Relaxed structures: Fm-3m Co2FeAl(110) on Fm-3m Co2MnSi(110)

1 cell of Co2FeAl(110) on 1 of Co2MnSi(110), with [1-10] along [1-10]; the film is strained by −1.2% and −1.2% in the plane and +1.4% along its normal. The learned potential PET-MAD placed the film on the substrate, for up to three pairs of terminations. DFT then relaxed up to 6 Å on each side of the interface, with the rest of the substrate held and the rest of the film rigid, and the same atoms of each slab alone.

The interface (6 Al, 24 Co, 6 Fe, 6 Mn and 6 Si atoms), relaxed in r2SCAN+rVV10:
48
Lattice="3.9407 0 0 0 5.573 0 0 0 35.84" pbc="T T F"
Si 1.97 0 6.946
Co 0 1.393 6.946
Mn 1.97 2.787 6.946
Co 0 4.18 6.946
Mn 0 0 8.917
Co 1.97 1.393 8.917
Si 0 2.787 8.917
Co 1.97 4.18 8.917
Si 1.97 0 10.887
Co 0 1.393 10.887
Mn 1.97 2.787 10.887
Co 0 4.18 10.887
Mn 3.932 0 12.856
Co 1.962 1.389 12.854
Si 3.932 2.787 12.858
Co 1.962 4.184 12.854
Si 1.947 0 14.843
Co 3.917 1.389 14.822
Mn 1.948 2.787 14.812
Co 3.917 4.184 14.822
Mn 3.912 0 16.808
Co 1.944 1.43 16.785
Si 3.914 2.787 16.785
Co 1.944 4.143 16.785
Al 1.942 0 18.775
Co 3.912 1.426 18.772
Fe 1.94 2.786 18.803
Co 3.912 4.147 18.772
Fe 3.906 0 20.784
Co 1.935 1.391 20.791
Al 3.904 2.786 20.802
Co 1.935 4.182 20.791
Al 1.926 0 22.802
Co 3.897 1.392 22.802
Fe 1.927 2.786 22.804
Co 3.897 4.181 22.802
Fe 3.89 0 24.811
Co 1.92 1.393 24.811
Al 3.89 2.786 24.811
Co 1.92 4.18 24.811
Al 1.92 0 26.833
Co 3.89 1.393 26.833
Fe 1.92 2.786 26.833
Co 3.89 4.18 26.833
Fe 3.89 0 28.856
Co 1.92 1.393 28.856
Al 3.89 2.786 28.856
Co 1.92 4.18 28.856

The strained slab of Fm-3m Co2FeAl(110) alone (6 Al, 12 Co and 6 Fe atoms), relaxed in r2SCAN+rVV10:
24
Lattice="3.9407 0 0 0 5.573 0 0 0 24" pbc="T T F"
Al 1.639 0.007 6.911
Co 3.61 1.405 6.988
Co 3.61 4.183 6.988
Fe 1.639 2.794 7.057
Fe 3.61 0.007 8.971
Co 1.64 1.394 8.981
Al 3.61 2.794 9.01
Co 1.64 4.193 8.981
Al 1.64 0.007 11.007
Co 3.61 1.397 10.999
Fe 1.64 2.794 11.004
Co 3.61 4.19 10.999
Fe 3.611 0.007 13.011
Co 1.64 1.4 13.011
Al 3.611 2.793 13.011
Co 1.64 4.187 13.011
Al 1.64 0.007 15.034
Co 3.611 1.4 15.034
Fe 1.64 2.793 15.034
Co 3.611 4.187 15.034
Fe 3.611 0.007 17.057
Co 1.64 1.4 17.057
Al 3.611 2.793 17.057
Co 1.64 4.187 17.057
